Relaxed structures from a DFT study of a Si dangling bond (backed by three Si, a centre of the Pb family) near the interface of nitrided SiO2 on Si(001)

They can include metastable forms and reference structures, such as a clean host or a free molecule. Learned potentials proposed many of the starting structures, and made any amorphous part.

A periodic cell (H4N9O79Si169, charge -1), relaxed in r2SCAN:
261
Lattice="12.1738 0 0 0 12.1738 0 0.1774 0.0424 29.7856" pbc="T T T"
O 0.741 5.766 0.134
O 4.859 9.85 0.168
O 7.212 2.596 0.305
Si 10.694 11.725 0.336
Si 1.611 0.292 0.371
Si 8.761 3.05 0.557
O 1.287 3.406 0.637
Si 4.028 5.383 0.555
Si 10.766 7.881 0.595
Si 6.358 10.367 0.61
Si 5.779 1.917 0.67
Si 8.486 6.996 0.726
Si 3.413 9.281 0.723
Si 0.071 6.341 1.562
Si 9.788 1.262 1.736
Si 1.408 2.211 1.752
Si 10.94 9.877 1.809
Si 4.851 3.666 1.907
Si 8.608 4.966 1.887
Si 3.752 7.293 1.876
Si 7.345 8.645 1.902
Si 6.101 0.039 2.003
Si 2.415 10.938 1.967
Si 11.639 1.846 3.103
Si 10.555 5.443 3.093
Si 1.834 6.758 3.126
Si 8.023 0.62 3.221
Si 6.734 4.327 3.201
Si 5.553 7.922 3.244
Si 9.161 9.287 3.246
Si 0.591 10.306 3.248
Si 3.074 2.974 3.255
Si 4.237 11.645 3.301
Si 9.852 7.331 4.449
Si 0.03 0.03 4.533
Si 7.373 2.479 4.538
Si 11.05 3.652 4.526
Si 2.424 4.887 4.491
Si 6.143 6.11 4.604
Si 1.247 8.51 4.59
Si 4.893 9.763 4.572
Si 3.695 1.248 4.692
Si 8.574 11.03 4.662
Si 9.202 3.084 5.895
Si 0.655 4.283 5.918
Si 4.264 5.493 5.886
Si 8.021 6.727 5.873
Si 11.596 7.922 5.924
Si 3.081 9.139 5.932
Si 6.718 10.383 5.943
Si 1.829 0.626 5.958
Si 5.567 1.865 5.954
Si 10.423 11.618 5.965
Si 6.134 0.027 7.311
Si 9.797 1.274 7.293
Si 1.252 2.475 7.298
Si 4.909 3.695 7.281
Si 8.596 4.913 7.267
Si 12.212 6.106 7.284
Si 3.685 7.307 7.282
Si 7.369 8.538 7.26
Si 11.013 9.758 7.292
Si 2.463 10.962 7.291
Si 7.976 0.633 8.643
Si 6.746 4.318 8.624
Si 5.531 7.919 8.621
Si 9.177 9.155 8.643
Si 4.291 11.586 8.644
Si 11.61 1.877 8.665
Si 3.084 3.078 8.652
Si 10.4 5.522 8.656
Si 1.862 6.714 8.656
Si 0.661 10.343 8.666
Si 12.225 0.02 9.986
Si 3.674 1.24 9.993
Si 7.361 2.474 9.967
Si 11.021 3.713 10.016
Si 2.495 4.909 10.034
Si 6.144 6.126 10.023
Si 9.781 7.341 10.03
Si 1.249 8.519 10.045
Si 4.891 9.741 9.988
Si 8.572 10.975 10.004
Si 5.519 1.864 11.299
Si 9.181 3.106 11.332
Si 6.72 10.35 11.329
Si 10.417 11.574 11.346
Si 1.863 0.611 11.37
Si 0.669 4.304 11.395
Si 4.318 5.555 11.407
Si 7.96 6.726 11.401
Si 11.59 7.939 11.421
Si 3.078 9.133 11.395
Si 6.073 0.017 12.628
Si 9.833 1.27 12.627
Si 1.299 2.454 12.717
Si 4.978 3.689 12.681
Si 7.328 8.561 12.742
Si 8.588 4.889 12.756
Si 12.207 6.105 12.782
Si 3.692 7.363 12.835
Si 10.988 9.786 12.779
Si 2.404 10.942 12.75
Si 7.949 0.666 13.851
Si 3.177 3.074 14.018
Si 4.259 11.562 14.028
Si 11.642 1.825 14.054
Si 6.763 4.266 14.114
Si 9.143 9.175 14.103
Si 10.396 5.459 14.159
Si 1.811 6.77 14.175
Si 5.552 7.988 14.196
Si 0.611 10.34 14.216
Si 8.512 11.127 15.293
Si 3.749 1.236 15.363
Si 7.404 2.37 15.355
Si 2.509 4.861 15.368
Si 9.832 7.352 15.434
Si 12.177 0.044 15.53
Si 11.033 3.586 15.495
Si 6.16 6.062 15.504
Si 4.928 9.889 15.553
Si 1.092 8.515 15.666
Si 5.745 1.289 16.611
Si 1.864 0.918 16.726
Si 9.363 2.406 16.668
Si 0.874 3.873 16.711
Si 4.158 5.837 16.732
Si 7.939 6.998 16.715
Si 6.602 11.227 16.686
Si 10.1 12.163 16.677
Si 3.139 8.897 16.806
Si 11.272 8.324 16.932
O 3.7 7.374 17.04
O 7.222 8.498 17.014
O 1.391 2.404 17.263
H 5.565 1.853 17.976
O 0.744 4.852 17.997
O 2.369 12.175 17.997
O 9.009 3.21 18.103
O 4.213 5.18 18.232
N 9.933 11.355 18.229
O 0.434 10.544 18.38
N 7.161 10.813 18.353
Si 7.032 9.107 18.519
N 3.004 9.506 18.456
Si 1.966 10.831 18.82
Si 8.408 6.695 19.01
O 5.564 8.729 19.046
Si 11.179 10.534 19.147
Si 8.457 11.671 19.091
Si 11.195 7.47 19.174
O 8.167 1.097 19.305
O 8.129 8.289 19.412
Si 8.37 2.699 19.504
O 7.129 5.863 19.543
Si 0.836 5.231 19.558
Si 4.064 8.75 19.612
Si 3.797 5.605 19.747
N 9.935 6.2 19.669
O 0.423 6.796 19.722
O 6.898 3.302 19.881
O 3.698 7.208 19.964
O 2.336 4.992 20.116
N 10.977 9.003 20.051
O 11.878 4.355 20.323
O 1.982 11.079 20.419
O 11.317 11.667 20.35
Si 6.539 4.747 20.535
O 8.737 11.143 20.607
Si 10.351 4.811 20.695
O 4.942 4.937 20.688
N 9.388 3.297 20.792
O 4.046 9.634 20.983
Si 10.084 11.654 21.393
Si 2.919 10.597 21.639
Si 10.747 9.007 21.772
O 7.335 4.995 21.934
O 9.828 0.88 22.075
O 9.439 8.178 22.247
Si 9.323 2.386 22.293
O 10.459 5.34 22.254
O 3.481 11.958 22.307
O 10.481 10.488 22.418
O 12.04 8.466 22.599
O 2.16 9.735 22.765
O 7.863 2.236 23.038
O 5.851 0.519 23.088
O 10.397 2.992 23.328
Si 7.051 5.646 23.381
Si 10.985 4.479 23.523
O 5.453 5.532 23.478
O 7.438 7.211 23.548
Si 4.313 0.331 23.56
O 0.422 4.446 23.6
Si 0.948 9.114 23.61
Si 8.753 8.158 23.719
Si 6.997 1.235 23.987
O 2.899 5.243 24.003
O 3.858 1.785 24.156
O 8.395 9.64 24.309
O 7.792 4.774 24.533
O 7.915 0.07 24.582
Si 4.372 5.436 24.64
O 1.444 7.923 24.59
O 0.37 10.272 24.571
Si 1.569 4.646 24.706
H 9.662 7.52 24.665
O 4.161 11.412 24.749
O 10.379 5.015 24.921
O 10.288 11.45 25.091
O 6.191 1.967 25.237
Si 8.734 10.988 25.152
Si 4.633 2.467 25.437
O 1.874 3.3 25.544
O 4.66 4.09 25.499
O 4.508 6.796 25.507
Si 8.973 4.631 25.636
Si 11.662 10.917 25.741
O 1.099 5.66 25.853
Si 0.901 7.234 25.948
O 5.361 9.396 25.895
Si 4.359 10.66 26.146
O 11.503 7.449 26.216
O 9.038 3.133 26.252
Si 5.261 7.868 26.463
O 0.353 12.056 26.491
O 2.977 10.009 26.714
O 8.364 10.756 26.71
O 8.712 5.644 26.849
O 6.738 7.358 26.796
N 3.77 2.049 26.896
O 11.259 9.884 26.913
Si 2.285 2.938 27.07
O 1.696 7.781 27.231
O 9.215 8.191 27.249
Si 10.813 8.402 27.317
O 4.851 11.75 27.258
O 10.792 1.49 27.476
Si 8.147 7.004 27.48
Si 9.386 2.263 27.582
O 1.148 2.026 27.73
Si 2.864 8.743 27.732
Si 12.239 0.848 27.761
H 7.26 1.338 27.772
O 4.295 7.964 27.766
N 8.226 1.044 27.852
Si 4.204 0.853 28.048
O 2.333 4.249 28.047
Si 8.438 11.545 28.121
O 9.53 3.311 28.831
O 11.344 8.082 28.796
O 9.858 11.33 28.899
O 2.941 0.419 28.97
O 5.34 1.488 29.011
O 7.29 10.85 29.025
O 7.934 6.79 29.055
H 5.112 5.624 29.178
O 2.554 9.192 29.239
N 0.207 0.112 29.345
Si 2.088 4.7 29.605

A periodic cell (H4N9O79Si169, net moment 1 μB), relaxed in r2SCAN:
261
Lattice="12.1738 0 0 0 12.1738 0 0.1774 0.0424 29.7856" pbc="T T T"
O 0.747 5.765 0.131
O 4.863 9.845 0.167
O 7.215 2.59 0.305
Si 10.697 11.719 0.333
Si 1.614 0.286 0.367
Si 8.764 3.045 0.556
O 1.29 3.406 0.639
Si 4.033 5.38 0.551
Si 10.768 7.876 0.595
Si 6.361 10.362 0.608
Si 5.782 1.911 0.665
Si 8.487 6.993 0.727
Si 3.416 9.277 0.721
Si 0.075 6.337 1.558
Si 9.792 1.257 1.734
Si 1.412 2.206 1.748
Si 10.943 9.872 1.809
Si 4.854 3.661 1.902
Si 8.611 4.962 1.884
Si 3.757 7.289 1.874
Si 7.349 8.642 1.904
Si 6.105 0.034 2.001
Si 2.419 10.934 1.966
Si 11.643 1.84 3.101
Si 10.559 5.439 3.09
Si 1.839 6.754 3.123
Si 8.027 0.615 3.218
Si 6.738 4.321 3.198
Si 5.556 7.917 3.243
Si 9.166 9.283 3.246
Si 0.595 10.301 3.246
Si 3.079 2.968 3.252
Si 4.241 11.64 3.299
Si 9.856 7.326 4.447
Si 0.035 0.025 4.532
Si 7.378 2.474 4.535
Si 11.054 3.648 4.523
Si 2.429 4.882 4.487
Si 6.147 6.104 4.601
Si 1.252 8.505 4.587
Si 4.898 9.759 4.571
Si 3.701 1.245 4.689
Si 8.578 11.027 4.661
Si 9.207 3.079 5.892
Si 0.661 4.278 5.914
Si 4.269 5.488 5.883
Si 8.026 6.722 5.87
Si 11.602 7.918 5.921
Si 3.086 9.134 5.929
Si 6.723 10.38 5.942
Si 1.836 0.621 5.955
Si 5.573 1.861 5.952
Si 10.429 11.613 5.963
Si 6.14 0.024 7.31
Si 9.804 1.269 7.29
Si 1.26 2.47 7.294
Si 4.915 3.691 7.28
Si 8.601 4.908 7.264
Si 0.046 6.101 7.281
Si 3.692 7.302 7.279
Si 7.374 8.534 7.258
Si 11.019 9.753 7.289
Si 2.472 10.957 7.289
Si 7.983 0.631 8.642
Si 3.091 3.072 8.649
Si 6.752 4.315 8.624
Si 5.537 7.915 8.62
Si 9.183 9.152 8.64
Si 4.3 11.582 8.644
Si 11.617 1.872 8.66
Si 10.407 5.516 8.651
Si 1.87 6.708 8.652
Si 0.668 10.339 8.661
Si 0.061 0.016 9.982
Si 3.682 1.235 9.992
Si 7.367 2.473 9.967
Si 11.03 3.708 10.01
Si 2.505 4.904 10.03
Si 6.151 6.125 10.024
Si 9.787 7.336 10.023
Si 1.261 8.516 10.039
Si 4.903 9.737 9.989
Si 8.578 10.972 10.002
Si 5.526 1.858 11.299
Si 9.192 3.103 11.328
Si 6.732 10.347 11.335
Si 10.423 11.577 11.338
Si 1.869 0.608 11.368
Si 0.679 4.293 11.388
Si 4.327 5.543 11.407
Si 7.972 6.725 11.402
Si 11.6 7.934 11.408
Si 3.088 9.129 11.394
Si 9.838 1.269 12.625
Si 6.079 12.188 12.633
Si 1.309 2.448 12.719
Si 4.986 3.679 12.684
Si 2.424 10.942 12.75
Si 8.591 4.883 12.754
Si 12.217 6.102 12.765
Si 3.714 7.361 12.828
Si 7.342 8.556 12.751
Si 10.999 9.784 12.76
Si 7.954 0.673 13.85
Si 11.643 1.832 14.048
Si 3.186 3.061 14.023
Si 4.269 11.562 14.04
Si 6.773 4.255 14.116
Si 10.413 5.449 14.144
Si 9.159 9.207 14.1
Si 1.831 6.743 14.15
Si 5.569 7.98 14.202
Si 0.611 10.361 14.196
Si 8.516 11.147 15.303
Si 3.756 1.231 15.385
Si 7.412 2.365 15.366
Si 2.523 4.849 15.374
Si 9.799 7.343 15.405
Si 12.185 0.056 15.525
Si 11.044 3.588 15.503
Si 6.17 6.049 15.503
Si 1.18 8.535 15.611
Si 4.958 9.886 15.553
Si 5.755 1.287 16.629
Si 1.862 0.914 16.738
Si 9.373 2.411 16.677
Si 0.885 3.872 16.721
Si 4.174 5.82 16.735
Si 7.937 6.98 16.731
Si 6.612 11.226 16.701
Si 10.116 12.16 16.688
Si 3.191 8.891 16.811
Si 11.474 7.876 16.892
O 3.715 7.36 17.036
O 7.237 8.486 17.024
O 1.391 2.401 17.28
H 5.582 1.847 17.997
O 0.754 4.868 18.001
O 2.319 12.143 18.005
O 9.024 3.216 18.11
O 4.226 5.165 18.234
N 9.954 11.272 18.213
O 0.408 10.453 18.362
N 7.172 10.798 18.363
Si 7.034 9.094 18.529
N 3.007 9.482 18.454
Si 1.945 10.785 18.815
Si 8.418 6.683 19.024
O 5.564 8.717 19.044
Si 8.48 11.64 19.089
Si 11.198 10.555 19.198
O 8.232 1.076 19.278
Si 11.209 7.458 19.254
O 8.13 8.274 19.424
Si 8.392 2.683 19.508
O 7.161 5.818 19.544
Si 0.855 5.215 19.572
Si 4.067 8.734 19.622
N 9.958 6.204 19.678
Si 3.815 5.586 19.753
O 0.442 6.786 19.756
O 6.914 3.264 19.894
O 3.709 7.19 19.967
O 2.353 4.971 20.119
N 10.98 9.007 20.059
O 11.889 4.339 20.319
O 1.947 11.025 20.414
O 11.329 11.702 20.362
Si 6.558 4.713 20.548
O 8.765 11.132 20.609
Si 10.367 4.793 20.708
O 4.962 4.916 20.685
N 9.4 3.291 20.797
O 4.042 9.629 20.979
Si 10.092 11.668 21.413
Si 2.907 10.583 21.64
Si 10.746 9.008 21.794
O 7.346 4.979 21.943
O 9.826 0.889 22.087
O 9.433 8.187 22.248
Si 9.311 2.393 22.311
O 10.473 5.338 22.254
O 3.465 11.952 22.292
O 10.505 10.496 22.421
O 12.044 8.459 22.596
O 2.162 9.716 22.767
O 7.845 2.232 23.029
O 5.84 0.507 23.078
O 10.381 3.001 23.344
Si 7.049 5.638 23.388
Si 10.985 4.483 23.538
O 5.451 5.524 23.471
O 7.436 7.204 23.539
Si 4.3 0.322 23.552
O 0.42 4.438 23.604
Si 0.95 9.103 23.621
Si 8.744 8.156 23.725
Si 6.983 1.224 23.982
O 2.897 5.238 24
O 3.849 1.776 24.148
O 8.392 9.641 24.303
O 7.791 4.771 24.54
O 7.917 0.067 24.566
Si 4.37 5.429 24.637
O 1.44 7.91 24.593
O 0.367 10.267 24.566
Si 1.571 4.639 24.711
H 9.661 7.519 24.664
O 4.146 11.399 24.735
O 10.374 5.028 24.927
O 10.288 11.445 25.083
O 6.182 1.955 25.23
Si 8.733 10.989 25.152
Si 4.625 2.458 25.432
O 1.876 3.291 25.543
O 4.659 4.081 25.489
O 4.51 6.789 25.502
Si 8.972 4.631 25.647
Si 11.661 10.914 25.74
O 1.096 5.65 25.856
O 5.354 9.39 25.883
Si 0.898 7.223 25.956
Si 4.351 10.652 26.137
O 11.5 7.442 26.218
O 9.046 3.131 26.251
Si 5.259 7.864 26.459
O 0.354 12.051 26.486
O 2.971 10.002 26.708
O 8.362 10.757 26.707
O 6.737 7.357 26.79
N 3.769 2.042 26.893
O 8.707 5.641 26.858
O 11.256 9.88 26.908
Si 2.285 2.93 27.071
O 1.694 7.774 27.235
O 9.213 8.189 27.246
O 4.849 11.744 27.245
Si 10.81 8.399 27.317
O 10.793 1.481 27.474
Si 8.142 7.006 27.484
Si 9.389 2.258 27.582
O 1.149 2.021 27.732
Si 2.863 8.739 27.731
Si 12.241 0.841 27.759
H 7.261 1.339 27.783
O 4.294 7.96 27.762
N 8.227 1.042 27.85
Si 4.206 0.844 28.043
O 2.337 4.243 28.047
Si 8.439 11.543 28.121
O 9.534 3.307 28.83
O 11.342 8.083 28.796
O 9.86 11.324 28.897
O 2.944 0.411 28.967
O 5.344 1.478 29.006
O 7.292 10.847 29.024
O 7.927 6.797 29.058
H 5.119 5.62 29.176
O 2.557 9.19 29.239
N 0.21 0.104 29.343
Si 2.092 4.697 29.603

A periodic cell (H4N9O79Si169, charge +1), relaxed in r2SCAN:
261
Lattice="12.1738 0 0 0 12.1738 0 0.1774 0.0424 29.7856" pbc="T T T"
O 0.75 5.765 0.135
O 4.866 9.846 0.172
O 7.219 2.589 0.31
Si 10.7 11.72 0.331
Si 1.616 0.286 0.364
Si 4.037 5.383 0.549
Si 8.768 3.047 0.553
O 1.297 3.407 0.643
Si 10.77 7.879 0.596
Si 6.363 10.364 0.609
Si 5.784 1.91 0.661
Si 8.489 6.995 0.728
Si 3.418 9.278 0.72
Si 0.081 6.341 1.559
Si 9.797 1.259 1.736
Si 1.416 2.207 1.749
Si 10.946 9.875 1.812
Si 4.859 3.664 1.9
Si 8.616 4.963 1.886
Si 3.761 7.289 1.876
Si 7.353 8.644 1.907
Si 6.107 0.036 2.004
Si 2.423 10.937 1.969
Si 11.647 1.843 3.103
Si 10.564 5.442 3.089
Si 1.844 6.757 3.125
Si 8.031 0.618 3.217
Si 6.742 4.324 3.195
Si 5.56 7.921 3.244
Si 9.168 9.287 3.248
Si 0.598 10.305 3.247
Si 3.085 2.971 3.251
Si 4.245 11.643 3.301
Si 9.861 7.328 4.448
Si 0.041 0.03 4.535
Si 7.383 2.478 4.536
Si 11.059 3.652 4.525
Si 2.437 4.885 4.489
Si 6.153 6.106 4.601
Si 1.258 8.508 4.589
Si 4.903 9.762 4.573
Si 3.706 1.249 4.692
Si 8.583 11.031 4.664
Si 9.211 3.084 5.892
Si 0.667 4.283 5.913
Si 4.276 5.492 5.884
Si 8.03 6.726 5.869
Si 11.606 7.922 5.921
Si 3.091 9.138 5.93
Si 6.728 10.386 5.945
Si 1.843 0.625 5.958
Si 5.58 1.866 5.952
Si 10.434 11.617 5.963
Si 6.147 0.031 7.315
Si 9.81 1.274 7.292
Si 1.266 2.475 7.296
Si 4.922 3.695 7.284
Si 8.604 4.913 7.267
Si 0.053 6.106 7.282
Si 3.699 7.306 7.28
Si 7.38 8.537 7.258
Si 11.025 9.757 7.29
Si 2.481 10.961 7.293
Si 7.99 0.642 8.645
Si 3.096 3.075 8.65
Si 6.757 4.32 8.628
Si 10.412 5.522 8.65
Si 5.544 7.92 8.621
Si 9.187 9.157 8.639
Si 4.309 11.587 8.649
Si 11.623 1.878 8.659
Si 1.877 6.713 8.651
Si 0.675 10.344 8.66
Si 0.069 0.02 9.982
Si 3.688 1.238 9.997
Si 7.376 2.481 9.976
Si 11.035 3.713 10.01
Si 2.512 4.909 10.031
Si 6.154 6.131 10.03
Si 9.791 7.341 10.023
Si 1.27 8.522 10.038
Si 4.915 9.74 9.995
Si 8.582 10.976 10.002
Si 5.533 1.864 11.301
Si 9.204 3.114 11.336
Si 6.742 10.358 11.343
Si 10.425 11.59 11.332
Si 1.873 0.612 11.37
Si 0.689 4.29 11.383
Si 4.332 5.543 11.411
Si 7.978 6.731 11.405
Si 11.607 7.941 11.401
Si 3.096 9.134 11.395
Si 6.079 0.02 12.64
Si 9.841 1.272 12.63
Si 1.316 2.451 12.722
Si 4.994 3.681 12.69
Si 8.592 4.894 12.766
Si 12.225 6.108 12.755
Si 3.725 7.369 12.832
Si 7.349 8.558 12.762
Si 11.005 9.789 12.753
Si 2.435 10.945 12.756
Si 7.953 0.684 13.852
Si 11.649 1.832 14.046
Si 3.195 3.056 14.026
Si 6.778 4.256 14.125
Si 10.441 5.443 14.141
Si 1.841 6.722 14.136
Si 9.168 9.241 14.098
Si 4.272 11.569 14.053
Si 5.576 7.985 14.211
Si 0.603 10.379 14.187
Si 8.513 11.164 15.312
Si 3.757 1.235 15.403
Si 7.414 2.367 15.377
Si 2.537 4.841 15.376
Si 9.799 7.351 15.41
Si 12.189 0.065 15.533
Si 11.049 3.581 15.506
Si 6.179 6.053 15.504
Si 1.203 8.538 15.599
Si 4.965 9.891 15.56
Si 5.757 1.293 16.645
Si 9.375 2.416 16.686
Si 0.889 3.876 16.718
Si 4.186 5.819 16.734
Si 7.938 6.979 16.745
Si 6.61 11.231 16.714
Si 10.119 12.167 16.696
Si 1.861 0.923 16.758
Si 3.205 8.892 16.819
Si 11.512 7.836 16.869
O 3.712 7.355 17.026
O 7.246 8.487 17.028
O 1.389 2.413 17.301
H 5.587 1.853 18.012
O 0.729 4.918 17.966
O 2.295 12.136 18.018
O 9.026 3.223 18.115
O 4.242 5.164 18.229
N 9.954 11.251 18.208
O 0.398 10.42 18.355
N 7.171 10.795 18.371
Si 7.03 9.091 18.536
N 3.004 9.475 18.456
Si 1.934 10.77 18.822
Si 8.413 6.679 19.038
O 5.557 8.71 19.036
Si 8.481 11.634 19.093
Si 11.197 10.558 19.209
O 8.247 1.072 19.266
Si 11.201 7.456 19.293
O 8.125 8.269 19.432
Si 8.395 2.68 19.513
O 7.164 5.803 19.545
Si 0.853 5.215 19.553
Si 4.064 8.727 19.629
Si 3.82 5.578 19.748
N 9.961 6.204 19.68
O 0.445 6.788 19.753
O 6.914 3.252 19.898
O 3.706 7.181 19.964
O 2.352 4.959 20.084
N 10.973 9.008 20.063
O 11.889 4.331 20.287
O 1.93 10.999 20.419
O 11.331 11.711 20.359
Si 6.557 4.701 20.555
O 8.774 11.129 20.61
Si 10.372 4.78 20.709
O 4.96 4.905 20.683
N 9.401 3.288 20.799
O 4.04 9.626 20.979
Si 10.096 11.673 21.419
Si 2.903 10.576 21.647
Si 10.745 9.009 21.81
O 7.345 4.974 21.946
O 9.825 0.893 22.086
O 10.491 5.333 22.246
Si 9.304 2.394 22.32
O 9.432 8.189 22.254
O 3.458 11.949 22.287
O 10.515 10.502 22.422
O 12.049 8.458 22.593
O 2.167 9.705 22.776
O 7.837 2.229 23.025
O 5.833 0.5 23.076
O 10.374 3.004 23.348
Si 7.044 5.636 23.393
Si 10.988 4.482 23.543
O 5.447 5.523 23.468
O 7.433 7.203 23.534
Si 4.293 0.318 23.551
O 0.421 4.431 23.607
Si 0.952 9.097 23.629
Si 8.738 8.155 23.733
Si 6.976 1.219 23.981
O 2.892 5.24 24.003
O 3.845 1.772 24.147
O 8.391 9.642 24.303
O 7.788 4.771 24.543
O 7.917 0.066 24.561
Si 4.368 5.428 24.638
O 1.436 7.902 24.599
O 0.363 10.262 24.567
Si 1.571 4.636 24.716
H 9.654 7.516 24.67
O 4.137 11.393 24.732
O 10.37 5.037 24.923
O 10.287 11.444 25.082
O 6.178 1.95 25.229
Si 8.732 10.99 25.153
Si 4.621 2.454 25.431
O 1.878 3.288 25.546
O 4.658 4.076 25.486
O 4.512 6.785 25.505
Si 8.971 4.635 25.648
Si 11.66 10.914 25.742
O 1.087 5.643 25.861
O 5.35 9.387 25.881
Si 0.894 7.217 25.964
Si 4.346 10.648 26.135
O 11.497 7.442 26.224
O 9.051 3.134 26.25
Si 5.258 7.862 26.461
O 0.355 12.052 26.485
O 2.967 9.997 26.709
O 8.362 10.759 26.708
O 6.737 7.359 26.793
N 3.77 2.04 26.894
O 8.708 5.645 26.86
O 11.255 9.882 26.911
Si 2.288 2.929 27.073
O 1.693 7.767 27.242
O 4.846 11.74 27.242
O 9.211 8.193 27.254
Si 10.809 8.402 27.321
O 10.795 1.483 27.477
Si 8.142 7.008 27.487
Si 9.393 2.261 27.581
O 1.152 2.02 27.738
Si 2.861 8.735 27.733
Si 12.243 0.842 27.758
N 8.229 1.046 27.85
H 7.263 1.34 27.769
O 4.294 7.959 27.764
Si 4.208 0.841 28.041
O 2.34 4.243 28.048
Si 8.44 11.547 28.121
O 9.537 3.309 28.83
O 11.344 8.088 28.8
O 9.859 11.328 28.9
O 2.948 0.409 28.97
O 5.347 1.472 29.006
O 7.293 10.851 29.027
O 7.928 6.796 29.062
H 5.124 5.629 29.177
O 2.558 9.189 29.241
N 0.213 0.104 29.344
Si 2.095 4.698 29.602
